Relaxed structures from a DFT study of the etch step (*Si)GeH2Cl → *SiH + GeHCl(g) (GeHCl leaving) on Si(111), with one H on each top Si atom

They can include metastable forms, forms that only their symmetry keeps from distorting, and reference structures, such as a clean host or a free molecule. Many lattices were held, and may come from another functional. Learned potentials proposed many of the starting structures, and made any amorphous part.

A slab (1 Cl, 1 Ge, 19 H and 54 Si atoms), relaxed in r2SCAN+rVV10 with the first 27 atoms held:
75
Lattice="11.531 0 0 -5.7655 9.9861 0 0 0 25" pbc="T T F"
H 1.922 1.11 6
H 5.765 1.11 6
H 9.609 1.11 6
H 0 4.438 6
H 3.844 4.438 6
H 7.687 4.438 6
H -1.922 7.767 6
H 1.922 7.767 6
H 5.766 7.767 6
Si 1.922 1.11 7.496
Si 5.765 1.11 7.496
Si 9.609 1.11 7.496
Si 0 4.438 7.496
Si 3.844 4.438 7.496
Si 7.687 4.438 7.496
Si -1.922 7.767 7.496
Si 1.922 7.767 7.496
Si 5.766 7.767 7.496
Si 0 0 8.28
Si 3.844 0 8.28
Si 7.687 0 8.28
Si -1.922 3.329 8.28
Si 1.922 3.329 8.28
Si 5.766 3.329 8.28
Si -3.844 6.657 8.28
Si 0 6.657 8.28
Si 3.844 6.657 8.28
Si -0.001 0.002 10.627
Si 3.845 0.001 10.627
Si 7.688 0 10.629
Si -1.92 3.328 10.628
Si 1.921 3.329 10.631
Si 5.765 3.326 10.628
Si -3.841 6.659 10.622
Si 0.004 6.657 10.627
Si 3.842 6.658 10.629
Si 0.001 2.219 11.42
Si 3.842 2.218 11.419
Si 7.689 2.218 11.415
Si -1.921 5.549 11.405
Si 1.923 5.546 11.423
Si 5.769 5.549 11.401
Si -3.843 8.877 11.406
Si 0.001 8.875 11.414
Si 3.845 8.877 11.416
Si -1.922 5.55 13.749
Si 5.772 5.553 13.747
Si 0.002 2.221 13.772
Si 3.842 2.211 13.773
Si 7.689 2.218 13.766
Si 1.911 5.551 13.78
Si -3.842 8.878 13.751
Si -0.002 8.875 13.764
Si 3.844 8.879 13.767
Si 1.918 1.102 14.534
Si 5.769 1.106 14.53
Si 9.612 1.111 14.53
Si -0.014 4.439 14.536
Si 3.849 4.441 14.506
Si 7.691 4.441 14.516
Si -1.926 7.765 14.519
Si 1.922 7.773 14.532
Si 5.77 7.77 14.518
H 1.918 1.066 16.024
H 5.772 1.097 16.025
H 9.61 1.115 16.025
H -0.055 4.456 16.025
H 7.696 4.452 16.011
H -1.932 7.76 16.014
H 1.918 7.782 16.027
H 5.782 7.769 16.013
Ge 4.046 4.513 16.876
H 5.224 3.689 17.401
H 4.115 5.93 17.446
Cl 2.279 3.622 17.78

A slab (1 Cl, 1 Ge, 19 H and 54 Si atoms), relaxed in r2SCAN+rVV10 with the first 27 atoms held:
75
Lattice="11.531 0 0 -5.7655 9.9861 0 0 0 25" pbc="T T F"
H 1.922 1.11 6
H 5.765 1.11 6
H 9.609 1.11 6
H 0 4.438 6
H 3.844 4.438 6
H 7.687 4.438 6
H -1.922 7.767 6
H 1.922 7.767 6
H 5.766 7.767 6
Si 1.922 1.11 7.496
Si 5.765 1.11 7.496
Si 9.609 1.11 7.496
Si 0 4.438 7.496
Si 3.844 4.438 7.496
Si 7.687 4.438 7.496
Si -1.922 7.767 7.496
Si 1.922 7.767 7.496
Si 5.766 7.767 7.496
Si 0 0 8.28
Si 3.844 0 8.28
Si 7.687 0 8.28
Si -1.922 3.329 8.28
Si 1.922 3.329 8.28
Si 5.766 3.329 8.28
Si -3.844 6.657 8.28
Si 0 6.657 8.28
Si 3.844 6.657 8.28
Si -1.921 3.328 10.627
Si 1.918 3.332 10.629
Si 5.77 3.331 10.629
Si -3.844 6.658 10.627
Si 0.004 6.654 10.63
Si 3.841 6.656 10.636
Si -1.916 9.98 10.617
Si 1.927 9.984 10.629
Si 5.763 9.984 10.626
Si 0 2.216 11.412
Si 3.844 2.214 11.386
Si 7.69 2.217 11.415
Si -1.922 5.548 11.409
Si 1.922 5.546 11.438
Si 5.766 5.55 11.426
Si -3.838 8.881 11.398
Si 0.004 8.875 11.409
Si 3.846 8.873 11.427
Si 3.846 2.192 13.726
Si -3.831 8.887 13.738
Si -0.003 2.216 13.759
Si 7.689 2.216 13.764
Si -1.924 5.55 13.755
Si 1.895 5.555 13.805
Si 5.787 5.567 13.789
Si 0.002 8.872 13.756
Si 3.845 8.872 13.782
Si 1.923 1.113 14.517
Si 5.767 1.105 14.519
Si 9.611 1.108 14.531
Si -0.026 4.424 14.542
Si 3.847 4.425 14.455
Si 7.699 4.431 14.535
Si -1.922 7.768 14.518
Si 5.79 7.796 14.535
Si 1.917 7.779 14.555
H 1.945 1.113 16.011
H 5.746 1.115 16.013
H 9.612 1.118 16.025
H 3.901 4.047 15.959
H -0.076 4.408 16.029
H 7.709 4.429 16.029
H -1.929 7.77 16.013
H 1.864 7.821 16.044
H 5.868 7.857 16.022
Ge 3.965 5.598 17.072
H 4.803 4.467 17.813
Cl 2 5.042 17.95
